Relaxed crystal structures

Ru2AgP3 (P42/mmc), relaxed in r2SCAN+rVV10:
{"group": "P4_2/mmc", "cell": {"a": 2.87, "c": 22.051}, "sites": [["Ru", "4i", 0, 0.5, 0.1653], ["Ag", "2a", 0, 0, 0], ["P", "2f", 0.5, 0.5, 0.25], ["P", "4i", 0, 0.5, 0.3943]]}

Ru2AgP3 (Pmn21), relaxed in r2SCAN+rVV10:
{"group": "Pmn2_1", "cell": {"a": 3.03, "b": 10.038, "c": 6.088}, "sites": [["P", "2a", 0, 0.0375, 0], ["Ru", "2a", 0, 0.1401, 0.3541], ["Ru", "2a", 0, 0.8594, 0.2594], ["P", "2a", 0, 0.747, 0.6145], ["P", "2a", 0, 0.3048, 0.6212], ["Ag", "2a", 0, 0.4744, 1.1178]]}

Ru2AgP3 (Pnma), relaxed in r2SCAN+rVV10:
{"group": "Pnma", "cell": {"a": 5.189, "b": 2.898, "c": 23.807}, "sites": [["Ru", "4c", 0.0022, 0.25, 0.2305], ["P", "4c", 0.6836, 0.75, 0.1996], ["Ru", "4c", 0.5368, 0.75, 0.1094], ["P", "4c", -0.1204, 0.25, 0.0846], ["P", "4c", 0.2125, 0.25, 0.1471], ["Ag", "4c", 0.2604, 0.25, 1.0115]]}

Ru2AgP3 (P21/m), relaxed in r2SCAN+rVV10:
{"group": "P2_1/m", "cell": {"a": 5.261, "b": 2.918, "c": 69.005, "beta": 87.27}, "sites": [["Ru", "2e", 0.9737, 0.25, 0.0191], ["Ru", "2e", 0.469, 0.25, 0.0279], ["P", "2e", 0.3042, 0.75, 0.0056], ["P", "2e", 0.7862, 0.75, 0.0419], ["Ru", "2e", 0.4721, 0.75, 0.0663], ["Ru", "2e", 0.9645, 0.75, 0.0741], ["P", "2e", 0.1628, 0.25, 0.0529], ["P", "2e", 0.6252, 0.25, 0.089], ["Ru", "2e", 0.9167, 0.25, 0.1113], ["Ru", "2e", 0.4179, 0.25, 0.1238], ["P", "2e", 0.2389, 0.75, 0.1012], ["P", "2e", 0.7402, 0.75, 0.1356], ["Ru", "2e", 0.8868, 0.75, 0.167], ["P", "2e", 0.2245, 0.25, 0.1553], ["P", "2e", 0.5427, 0.25, 0.1771], ["Ru", "2e", 0.3591, 0.25, 0.2091], ["P", "2e", 0.0317, 0.75, 0.1986], ["P", "2e", 0.688, 0.75, 0.2197], ["Ru", "2e", 0.8333, 0.75, 0.2515], ["P", "2e", 0.175, 0.25, 0.2409], ["P", "2e", 0.4918, 0.25, 0.2621], ["Ru", "2e", 0.3078, 0.25, 0.2939], ["P", "2e", -0.0206, 0.75, 0.2832], ["P", "2e", 0.6361, 0.75, 0.3044], ["Ru", "2e", 0.7807, 0.75, 0.3362], ["P", "2e", 0.1196, 0.25, 0.3256], ["P", "2e", 0.4379, 0.25, 0.3468], ["Ru", "2e", 0.2656, 0.25, 0.3776], ["P", "2e", -0.0653, 0.75, 0.3678], ["P", "2e", 0.5884, 0.75, 0.3878], ["Ag", "2e", 0.1093, 0.75, 0.4155], ["Ag", "2e", 0.6245, 0.25, 0.4181], ["Ag", "2e", 0.7718, 0.75, 0.4505], ["Ag", "2e", 0.2634, 0.25, 0.4497], ["Ag", "2e", 0.4212, 0.75, 0.4833], ["Ag", "2e", 0.9238, 0.25, 0.4834]]}

Ru2AgP3 (Pm), relaxed in r2SCAN+rVV10:
{"group": "Pm", "cell": {"a": 5.946, "b": 2.932, "c": 61.063, "beta": 91.35}, "sites": [["Ag", "1a", 0.52, 0, 0.0016], ["Ag", "1a", -0.0127, 0, 0.0033], ["Ru", "1a", 0.2794, 0, 0.0377], ["Ru", "1b", 0.7192, 0.5, 0.0401], ["P", "1b", 0.0653, 0.5, 0.0549], ["P", "1a", 0.5714, 0, 0.0639], ["Ru", "1a", 0.2385, 0, 0.0831], ["Ru", "1b", 0.8285, 0.5, 0.0872], ["P", "1b", 0.4768, 0.5, 0.1018], ["P", "1a", -0.042, 0, 0.1146], ["Ru", "1a", 0.3341, 0, 0.1291], ["P", "1a", 0.7096, 0, 0.1427], ["P", "1b", 0.2145, 0.5, 0.1568], ["Ru", "1b", 0.8443, 0.5, 0.1703], ["P", "1b", 0.4741, 0.5, 0.1839], ["P", "1a", -0.0214, 0, 0.1985], ["Ru", "1a", 0.3547, 0, 0.2119], ["P", "1a", 0.731, 0, 0.2255], ["P", "1b", 0.2346, 0.5, 0.24], ["Ru", "1b", 0.8646, 0.5, 0.2534], ["P", "1b", 0.4948, 0.5, 0.267], ["P", "1a", -0.0017, 0, 0.2815], ["Ru", "1a", 0.3747, 0, 0.295], ["P", "1a", 0.751, 0, 0.3085], ["P", "1b", 0.2546, 0.5, 0.323], ["Ru", "1b", 0.8847, 0.5, 0.3365], ["P", "1b", 0.5149, 0.5, 0.3501], ["P", "1a", 0.0184, 0, 0.3646], ["Ru", "1a", 0.3948, 0, 0.3781], ["P", "1a", 0.7712, 0, 0.3916], ["P", "1b", 0.2746, 0.5, 0.4061], ["Ru", "1b", 0.9048, 0.5, 0.4196], ["P", "1b", 0.535, 0.5, 0.4331], ["P", "1a", 0.0386, 0, 0.4476], ["Ru", "1a", 0.4149, 0, 0.4612], ["P", "1a", 0.7913, 0, 0.4747], ["P", "1b", 0.2947, 0.5, 0.4892], ["Ru", "1b", 0.9249, 0.5, 0.5027], ["P", "1b", 0.555, 0.5, 0.5162], ["P", "1a", 0.0588, 0, 0.5307], ["Ru", "1a", 0.4351, 0, 0.5443], ["P", "1a", 0.8115, 0, 0.5577], ["P", "1b", 0.3148, 0.5, 0.5722], ["Ru", "1b", 0.9452, 0.5, 0.5859], ["P", "1b", 0.5754, 0.5, 0.5992], ["P", "1a", 0.0785, 0, 0.6138], ["Ru", "1a", 0.455, 0, 0.6275], ["P", "1a", 0.8316, 0, 0.6409], ["P", "1b", 0.3337, 0.5, 0.655], ["Ru", "1b", 0.9645, 0.5, 0.6688], ["P", "1b", 0.5964, 0.5, 0.683], ["P", "1a", 0.1167, 0, 0.6958], ["Ru", "1a", 0.4741, 0, 0.7108], ["Ru", "1b", 0.8835, 0.5, 0.7146], ["P", "1b", 0.2396, 0.5, 0.7315], ["P", "1a", 0.7404, 0, 0.7428], ["Ru", "1a", 0.3918, 0, 0.7582], ["Ru", "1b", 0.9767, 0.5, 0.7605], ["P", "1b", 0.6429, 0.5, 0.7813], ["P", "1a", 0.1541, 0, 0.7897], ["Ru", "1a", 0.495, 0, 0.8052], ["Ru", "1b", 0.9383, 0.5, 0.8062], ["Ag", "1b", 0.2309, 0.5, 0.841], ["Ag", "1b", 0.7021, 0.5, 0.8428], ["Ag", "1a", 0.4702, 0, 0.8748], ["Ag", "1a", 0.9763, 0, 0.8729], ["Ag", "1b", 0.2278, 0.5, 0.906], ["Ag", "1b", 0.7343, 0.5, 0.906], ["Ag", "1a", 0.4858, 0, 0.9384], ["Ag", "1a", 0.9932, 0, 0.9383], ["Ag", "1b", 0.2445, 0.5, 0.9716], ["Ag", "1b", 0.7503, 0.5, 0.9694]]}

Ru2AgP3 (Pnma), relaxed in r2SCAN+rVV10:
{"group": "Pnma", "cell": {"a": 5.457, "b": 10.515, "c": 6.147}, "sites": [["Ag", "4c", -0.0255, 0.75, 0.198], ["Ru", "8d", 0.0033, 0.0793, 0.1972], ["P", "4c", 0.1961, 0.75, 0.6199], ["P", "8d", 0.1859, 0.0673, 0.5591]]}

Ru2AgP3 (Pm), relaxed in r2SCAN+rVV10:
{"group": "Pm", "cell": {"a": 5.209, "b": 2.901, "c": 70.777, "beta": 89.7}, "sites": [["Ag", "1a", 0.76, 0, 0.0007], ["Ag", "1b", 0.281, 0.5, 0.003], ["Ru", "1a", 1.0391, 0, 0.0329], ["Ru", "1a", 0.4989, 0, 0.0373], ["P", "1b", 0.7944, 0.5, 0.0484], ["P", "1a", 0.1784, 0, 0.0638], ["Ru", "1b", 0.5007, 0.5, 0.0719], ["Ru", "1b", -0.0116, 0.5, 0.0862], ["P", "1a", 0.6595, 0, 0.0967], ["P", "1b", 0.1628, 0.5, 0.1163], ["Ru", "1a", 0.4925, 0, 0.1274], ["P", "1b", 0.8304, 0.5, 0.1375], ["P", "1a", 0.3282, 0, 0.1583], ["Ru", "1b", -0.0078, 0.5, 0.1686], ["P", "1a", 0.6552, 0, 0.1791], ["P", "1b", 0.1528, 0.5, 0.1997], ["Ru", "1a", 0.4883, 0, 0.21], ["P", "1b", 0.8231, 0.5, 0.2205], ["P", "1a", 0.3218, 0, 0.2411], ["Ru", "1b", -0.0148, 0.5, 0.2515], ["P", "1a", 0.6486, 0, 0.2619], ["P", "1b", 0.147, 0.5, 0.2825], ["Ru", "1a", 0.4821, 0, 0.2929], ["P", "1b", 0.8172, 0.5, 0.3033], ["P", "1a", 0.3157, 0, 0.3239], ["Ru", "1b", -0.0209, 0.5, 0.3343], ["P", "1a", 0.6425, 0, 0.3447], ["P", "1b", 0.1409, 0.5, 0.3653], ["Ru", "1a", 0.476, 0, 0.3757], ["P", "1b", 0.8111, 0.5, 0.3861], ["P", "1a", 0.3096, 0, 0.4068], ["Ru", "1b", -0.027, 0.5, 0.4172], ["P", "1a", 0.6364, 0, 0.4276], ["P", "1b", 0.1349, 0.5, 0.4482], ["Ru", "1a", 0.47, 0, 0.4586], ["P", "1b", 0.8051, 0.5, 0.469], ["P", "1a", 0.3035, 0, 0.4896], ["Ru", "1b", -0.033, 0.5, 0.5], ["P", "1a", 0.6304, 0, 0.5104], ["P", "1b", 0.1289, 0.5, 0.531], ["Ru", "1a", 0.464, 0, 0.5414], ["P", "1b", 0.7991, 0.5, 0.5518], ["P", "1a", 0.2975, 0, 0.5724], ["Ru", "1b", -0.0389, 0.5, 0.5829], ["P", "1a", 0.6242, 0, 0.5932], ["P", "1b", 0.1234, 0.5, 0.6138], ["Ru", "1a", 0.459, 0, 0.6243], ["P", "1b", 0.7934, 0.5, 0.6346], ["P", "1a", 0.2931, 0, 0.6554], ["Ru", "1b", -0.0456, 0.5, 0.6654], ["P", "1a", 0.6221, 0, 0.6767], ["P", "1b", 0.1179, 0.5, 0.696], ["Ru", "1a", 0.4476, 0, 0.7072], ["Ru", "1a", -0.0447, 0, 0.7198], ["P", "1b", 0.629, 0.5, 0.7293], ["P", "1a", 0.2302, 0, 0.7441], ["Ru", "1b", -0.1142, 0.5, 0.7555], ["Ru", "1b", 0.3845, 0.5, 0.7668], ["P", "1a", 0.7174, 0, 0.7779], ["P", "1b", 0.1195, 0.5, 0.7923], ["Ru", "1a", 0.4177, 0, 0.8028], ["Ru", "1a", -0.119, 0, 0.8082], ["Ag", "1b", 0.6325, 0.5, 0.8377], ["Ag", "1a", 0.156, 0, 0.8402], ["Ag", "1b", -0.0343, 0.5, 0.8716], ["Ag", "1a", 0.4762, 0, 0.8716], ["Ag", "1b", 0.2957, 0.5, 0.904], ["Ag", "1a", 0.7947, 0, 0.9043], ["Ag", "1b", 0.6193, 0.5, 0.9368], ["Ag", "1a", 0.1205, 0, 0.9365], ["Ag", "1b", 0.9491, 0.5, 0.9693], ["Ag", "1a", 0.4395, 0, 0.9692]]}

Ru2AgP3 (Pm), relaxed in r2SCAN+rVV10:
{"group": "Pm", "cell": {"a": 5.983, "b": 2.962, "c": 59.641, "beta": 88.51}, "sites": [["P", "1a", 0, 0, 0.5075], ["Ru", "1a", 0.3694, 0, 0.5213], ["P", "1a", 0.7388, 0, 0.535], ["P", "1b", 0.2349, 0.5, 0.5498], ["Ru", "1b", 0.8584, 0.5, 0.5636], ["P", "1b", 0.4818, 0.5, 0.5773], ["P", "1a", -0.0218, 0, 0.5921], ["Ru", "1a", 0.3475, 0, 0.606], ["P", "1a", 0.717, 0, 0.6196], ["P", "1b", 0.213, 0.5, 0.6344], ["Ru", "1b", 0.8365, 0.5, 0.6484], ["P", "1b", 0.4602, 0.5, 0.6619], ["P", "1a", -0.0441, 0, 0.6768], ["Ru", "1a", 0.3253, 0, 0.6908], ["P", "1a", 0.695, 0, 0.7044], ["P", "1b", 0.19, 0.5, 0.7187], ["Ru", "1b", 0.8137, 0.5, 0.7329], ["P", "1b", 0.4386, 0.5, 0.7473], ["P", "1a", -0.0479, 0, 0.7603], ["Ru", "1a", 0.302, 0, 0.7757], ["Ru", "1b", 0.7086, 0.5, 0.7795], ["P", "1b", 0.0588, 0.5, 0.7962], ["P", "1a", 0.5578, 0, 0.8079], ["Ru", "1a", 0.201, 0, 0.8242], ["Ru", "1b", 0.7892, 0.5, 0.8262], ["P", "1b", 0.4334, 0.5, 0.845], ["P", "1a", -0.0709, 0, 0.8561], ["Ru", "1a", 0.2811, 0, 0.8725], ["Ru", "1b", 0.6999, 0.5, 0.8744], ["P", "1b", 0.038, 0.5, 0.8914], ["Ag", "1a", 0.6809, 0, 0.9161], ["Ag", "1a", 0.2208, 0, 0.9209], ["Ag", "1b", 0.4581, 0.5, 0.9523], ["Ag", "1b", 0.9374, 0.5, 0.9507], ["Ag", "1a", 0.1838, 0, 0.9834], ["Ag", "1a", 0.6965, 0, 0.9843], ["Ag", "1b", -0.0684, 0.5, 0.0172], ["Ag", "1b", 0.4315, 0.5, 0.0154], ["Ag", "1a", 0.1869, 0, 0.0483], ["Ag", "1a", 0.6607, 0, 0.049], ["Ag", "1b", 0.388, 0.5, 0.0845], ["Ag", "1b", -0.0719, 0.5, 0.0789], ["P", "1a", 0.7399, 0, 0.1089], ["Ru", "1a", 0.3938, 0, 0.126], ["Ru", "1b", 0.9741, 0.5, 0.1275], ["P", "1b", 0.6139, 0.5, 0.1442], ["P", "1a", 0.1115, 0, 0.1552], ["Ru", "1a", 0.4581, 0, 0.1741], ["Ru", "1b", 0.869, 0.5, 0.1759], ["P", "1b", 0.2171, 0.5, 0.1923], ["P", "1a", 0.712, 0, 0.2041], ["Ru", "1a", 0.3531, 0, 0.2207], ["Ru", "1b", 0.9444, 0.5, 0.2245], ["P", "1b", 0.5867, 0.5, 0.2399], ["P", "1a", 0.0665, 0, 0.2529], ["Ru", "1a", 0.4341, 0, 0.2674], ["P", "1a", 0.8032, 0, 0.2815], ["P", "1b", 0.3007, 0.5, 0.2959], ["Ru", "1b", 0.9239, 0.5, 0.3095], ["P", "1b", 0.5473, 0.5, 0.3235], ["P", "1a", 0.0439, 0, 0.3383], ["Ru", "1a", 0.4133, 0, 0.3519], ["P", "1a", 0.7825, 0, 0.3658], ["P", "1b", 0.2789, 0.5, 0.3806], ["Ru", "1b", 0.9023, 0.5, 0.3943], ["P", "1b", 0.5258, 0.5, 0.4081], ["P", "1a", 0.0218, 0, 0.4229], ["Ru", "1a", 0.3913, 0, 0.4366], ["P", "1a", 0.7606, 0, 0.4504], ["P", "1b", 0.2569, 0.5, 0.4652], ["Ru", "1b", 0.8803, 0.5, 0.4789], ["P", "1b", 0.5038, 0.5, 0.4927]]}

Ru2AgP3 (P21/m), relaxed in r2SCAN+rVV10:
{"group": "P2_1/m", "cell": {"a": 5.927, "b": 2.937, "c": 61.175, "beta": 90.22}, "sites": [["Ru", "2e", 0.2023, 0.25, 0.0016], ["P", "2e", 0.5589, 0.25, 0.0181], ["P", "2e", 0.0582, 0.75, 0.0291], ["Ru", "2e", 0.7056, 0.75, 0.0456], ["Ru", "2e", 0.3003, 0.25, 0.0499], ["P", "2e", 0.9456, 0.25, 0.0648], ["P", "2e", 0.4271, 0.75, 0.0776], ["Ru", "2e", 0.7997, 0.75, 0.0915], ["P", "2e", 0.1733, 0.75, 0.1055], ["P", "2e", 0.6754, 0.25, 0.1195], ["Ru", "2e", 0.3021, 0.25, 0.1329], ["P", "2e", 0.9296, 0.25, 0.1467], ["P", "2e", 0.4303, 0.75, 0.1612], ["Ru", "2e", 0.8041, 0.75, 0.1744], ["P", "2e", 0.1777, 0.75, 0.1881], ["P", "2e", 0.6787, 0.25, 0.2026], ["Ru", "2e", 0.3058, 0.25, 0.2159], ["P", "2e", 0.9331, 0.25, 0.2296], ["P", "2e", 0.4333, 0.75, 0.244], ["Ru", "2e", 0.8072, 0.75, 0.2574], ["P", "2e", 0.1806, 0.75, 0.271], ["P", "2e", 0.6822, 0.25, 0.2855], ["Ru", "2e", 0.3096, 0.25, 0.2989], ["P", "2e", 0.9352, 0.25, 0.3127], ["P", "2e", 0.4403, 0.75, 0.3266], ["Ru", "2e", 0.8133, 0.75, 0.34], ["P", "2e", 0.1892, 0.75, 0.3549], ["P", "2e", 0.6587, 0.25, 0.368], ["Ru", "2e", 0.3023, 0.25, 0.3813], ["Ru", "2e", 0.8937, 0.75, 0.385], ["Ag", "2e", 0.1374, 0.75, 0.4213], ["Ag", "2e", 0.6028, 0.75, 0.4182], ["Ag", "2e", 0.381, 0.25, 0.4528], ["Ag", "2e", 0.8652, 0.25, 0.4506], ["Ag", "2e", 0.118, 0.75, 0.4832], ["Ag", "2e", 0.6305, 0.75, 0.4845]]}

Ru2AgP3 (P21/m), no spin, relaxed in r2SCAN+rVV10:
{"group": "P2_1/m", "cell": {"a": 5.94, "b": 2.933, "c": 61.085, "beta": 89.66}, "sites": [["Ru", "2e", 0.2008, 0.25, 0.0031], ["P", "2e", 0.5564, 0.25, 0.0172], ["P", "2e", 0.076, 0.75, 0.0306], ["Ru", "2e", 0.7031, 0.75, 0.0438], ["P", "2e", 0.3289, 0.75, 0.0581], ["P", "2e", 0.8267, 0.25, 0.0721], ["Ru", "2e", 0.1998, 0.25, 0.0855], ["P", "2e", 0.5717, 0.25, 0.0992], ["P", "2e", 0.0705, 0.75, 0.1138], ["Ru", "2e", 0.6966, 0.75, 0.1271], ["P", "2e", 0.3227, 0.75, 0.1408], ["P", "2e", 0.8216, 0.25, 0.1553], ["Ru", "2e", 0.194, 0.25, 0.1687], ["P", "2e", 0.5663, 0.25, 0.1823], ["P", "2e", 0.0657, 0.75, 0.1968], ["Ru", "2e", 0.6917, 0.75, 0.2102], ["P", "2e", 0.3181, 0.75, 0.2238], ["P", "2e", 0.8161, 0.25, 0.2383], ["Ru", "2e", 0.1888, 0.25, 0.2518], ["P", "2e", 0.5614, 0.25, 0.2654], ["P", "2e", 0.0592, 0.75, 0.2795], ["Ru", "2e", 0.6861, 0.75, 0.293], ["P", "2e", 0.3127, 0.75, 0.3076], ["P", "2e", 0.8338, 0.25, 0.3204], ["Ru", "2e", 0.1882, 0.25, 0.3349], ["Ru", "2e", 0.5991, 0.75, 0.339], ["P", "2e", 0.9353, 0.75, 0.3583], ["P", "2e", 0.4309, 0.25, 0.3672], ["Ru", "2e", 0.0876, 0.25, 0.382], ["Ru", "2e", 0.6477, 0.75, 0.3845], ["Ag", "2e", 0.8949, 0.75, 0.4205], ["Ag", "2e", 0.3624, 0.75, 0.4188], ["Ag", "2e", 0.1312, 0.25, 0.4527], ["Ag", "2e", 0.6252, 0.25, 0.4506], ["Ag", "2e", 0.3799, 0.75, 0.4839], ["Ag", "2e", 0.8726, 0.75, 0.4838]]}

Ru2AgP3 (Pm), relaxed in r2SCAN+rVV10:
{"group": "Pm", "cell": {"a": 5.257, "b": 2.91, "c": 69.42, "beta": 90.08}, "sites": [["Ag", "1b", 0.15, 0.5, 0.0007], ["Ag", "1a", 0.615, 0, 0.0066], ["P", "1a", -0.0178, 0, 0.0301], ["Ru", "1b", 0.3034, 0.5, 0.0421], ["Ru", "1b", 0.8113, 0.5, 0.0535], ["P", "1a", 0.4997, 0, 0.0645], ["P", "1b", 0.1219, 0.5, 0.0753], ["Ru", "1a", 0.8108, 0, 0.0907], ["Ru", "1a", 0.3114, 0, 0.0962], ["P", "1b", 0.6223, 0.5, 0.1117], ["P", "1a", -0.0017, 0, 0.123], ["Ru", "1b", 0.3109, 0.5, 0.1335], ["Ru", "1b", -0.1968, 0.5, 0.1461], ["P", "1a", 0.4785, 0, 0.1578], ["P", "1b", -0.0189, 0.5, 0.1773], ["Ru", "1a", 0.3118, 0, 0.1889], ["P", "1b", 0.6498, 0.5, 0.199], ["P", "1a", 0.1481, 0, 0.2203], ["Ru", "1b", -0.1859, 0.5, 0.2307], ["P", "1a", 0.4786, 0, 0.2413], ["P", "1b", -0.0216, 0.5, 0.2623], ["Ru", "1a", 0.314, 0, 0.2728], ["P", "1b", 0.6491, 0.5, 0.2834], ["P", "1a", 0.1495, 0, 0.3044], ["Ru", "1b", -0.1854, 0.5, 0.315], ["P", "1a", 0.4797, 0, 0.3255], ["P", "1b", -0.0199, 0.5, 0.3466], ["Ru", "1a", 0.3154, 0, 0.3571], ["P", "1b", 0.6506, 0.5, 0.3677], ["P", "1a", 0.151, 0, 0.3887], ["Ru", "1b", -0.1839, 0.5, 0.3992], ["P", "1a", 0.4812, 0, 0.4098], ["P", "1b", -0.0184, 0.5, 0.4308], ["Ru", "1a", 0.3169, 0, 0.4414], ["P", "1b", 0.6522, 0.5, 0.4519], ["P", "1a", 0.1526, 0, 0.473], ["Ru", "1b", -0.1823, 0.5, 0.4835], ["P", "1a", 0.4828, 0, 0.4941], ["P", "1b", -0.0168, 0.5, 0.5151], ["Ru", "1a", 0.3185, 0, 0.5256], ["P", "1b", 0.6538, 0.5, 0.5362], ["P", "1a", 0.1541, 0, 0.5572], ["Ru", "1b", -0.1806, 0.5, 0.5678], ["P", "1a", 0.4842, 0, 0.5783], ["P", "1b", -0.0149, 0.5, 0.5994], ["Ru", "1a", 0.3211, 0, 0.61], ["P", "1b", 0.6554, 0.5, 0.6204], ["P", "1a", 0.1579, 0, 0.6416], ["Ru", "1b", -0.1798, 0.5, 0.6518], ["P", "1a", 0.49, 0, 0.6633], ["P", "1b", -0.0119, 0.5, 0.6828], ["Ru", "1a", 0.3132, 0, 0.6945], ["Ru", "1a", -0.1786, 0, 0.7071], ["P", "1b", 0.5091, 0.5, 0.7176], ["P", "1a", 0.1336, 0, 0.7289], ["Ru", "1b", 0.8232, 0.5, 0.7444], ["Ru", "1b", 0.3228, 0.5, 0.7499], ["P", "1a", 0.6345, 0, 0.7654], ["P", "1b", 0.0129, 0.5, 0.7761], ["Ru", "1a", 0.325, 0, 0.7871], ["Ru", "1a", 0.8176, 0, 0.7986], ["P", "1b", 0.4971, 0.5, 0.8105], ["Ag", "1b", 0.1279, 0.5, 0.8337], ["Ag", "1a", 0.6633, 0, 0.8401], ["Ag", "1b", 0.482, 0.5, 0.8714], ["Ag", "1a", 1.0044, 0, 0.87], ["Ag", "1b", 0.8218, 0.5, 0.9034], ["Ag", "1a", 0.3137, 0, 0.9041], ["Ag", "1b", 0.1451, 0.5, 0.9372], ["Ag", "1a", 0.6431, 0, 0.9364], ["Ag", "1b", 0.4803, 0.5, 0.9702], ["Ag", "1a", 0.9577, 0, 0.9695]]}

Ru2AgP3 (Cmc21), relaxed in r2SCAN+rVV10:
{"group": "Cmc2_1", "cell": {"a": 2.943, "b": 80.664, "c": 5.971}, "sites": [["Ru", "4a", 0, 0.0704, 0.0016], ["Ru", "4a", 0, 0.1052, 0.092], ["Ru", "4a", 0, 0.1402, 0.0036], ["Ru", "4a", 0, 0.2029, 0.0026], ["Ru", "4a", 0, 0.2657, 0.0027], ["Ru", "4a", 0, 0.3285, 0.0031], ["Ru", "4a", 0, 0.391, 0], ["Ru", "4a", 0, 0.4259, 0.1007], ["Ag", "4a", 0, 0.0008, 0.3679], ["Ag", "4a", 0, 0.0482, 0.3733], ["Ag", "4a", 0, 0.4754, 0.6136], ["Ag", "4a", 0, 0.476, 0.1232], ["P", "4a", 0, 0.0928, 0.7426], ["P", "4a", 0, 0.1297, 0.3753], ["P", "4a", 0, 0.1507, 0.6308], ["P", "4a", 0, 0.1928, 0.3753], ["P", "4a", 0, 0.2132, 0.6296], ["P", "4a", 0, 0.2555, 0.3756], ["P", "4a", 0, 0.2759, 0.6296], ["P", "4a", 0, 0.3182, 0.3762], ["P", "4a", 0, 0.3387, 0.6297], ["P", "4a", 0, 0.3803, 0.357], ["P", "4a", 0, 0.4163, 0.7504], ["P", "4a", 0, 0.4491, 0.3448]]}

Ru2AgP3 (Cmc21), no spin, relaxed in r2SCAN+rVV10:
{"group": "Cmc2_1", "cell": {"a": 2.96, "b": 119.552, "c": 5.984}, "sites": [["P", "4a", 0, 0.2537, -0.001], ["Ru", "4a", 0, 0.2606, 0.3719], ["P", "4a", 0, 0.2674, 0.7449], ["P", "4a", 0, 0.2252, 0.7448], ["Ru", "4a", 0, 0.2183, 0.3719], ["P", "4a", 0, 0.2115, -0.0011], ["P", "4a", 0, 0.2959, -0.0008], ["Ru", "4a", 0, 0.3028, 0.372], ["P", "4a", 0, 0.3096, 0.7451], ["P", "4a", 0, 0.183, 0.7449], ["Ru", "4a", 0, 0.1761, 0.3721], ["P", "4a", 0, 0.1693, -0.0007], ["P", "4a", 0, 0.3381, -0.0012], ["Ru", "4a", 0, 0.3451, 0.3718], ["P", "4a", 0, 0.3519, 0.7451], ["P", "4a", 0, 0.141, 0.744], ["Ru", "4a", 0, 0.1339, 0.371], ["P", "4a", 0, 0.1268, 0], ["P", "4a", 0, 0.3798, 0.0174], ["Ru", "4a", 0, 0.3873, 0.3719], ["Ru", "4a", 0, 0.1105, 0.2805], ["P", "4a", 0, 0.1023, 0.632], ["P", "4a", 0, 0.4036, 0.6338], ["Ru", "4a", 0, 0.4112, 0.2783], ["Ru", "4a", 0, 0.087, 0.3668], ["P", "4a", 0, 0.0781, 0.0186], ["P", "4a", 0, 0.4279, 0.0302], ["Ru", "4a", 0, 0.4345, 0.3793], ["Ru", "4a", 0, 0.0634, 0.2819], ["P", "4a", 0, 0.4499, 0.6284], ["Ag", "4a", 0, 0.0484, 0.6515], ["Ag", "4a", 0, 0.4674, 0.8948], ["Ag", "4a", 0, 0.4678, 0.3985], ["Ag", "4a", 0, 0.0164, 0.6444], ["Ag", "4a", 0, 0.016, 0.149], ["Ag", "4a", 0, 0.4999, 0.3965]]}
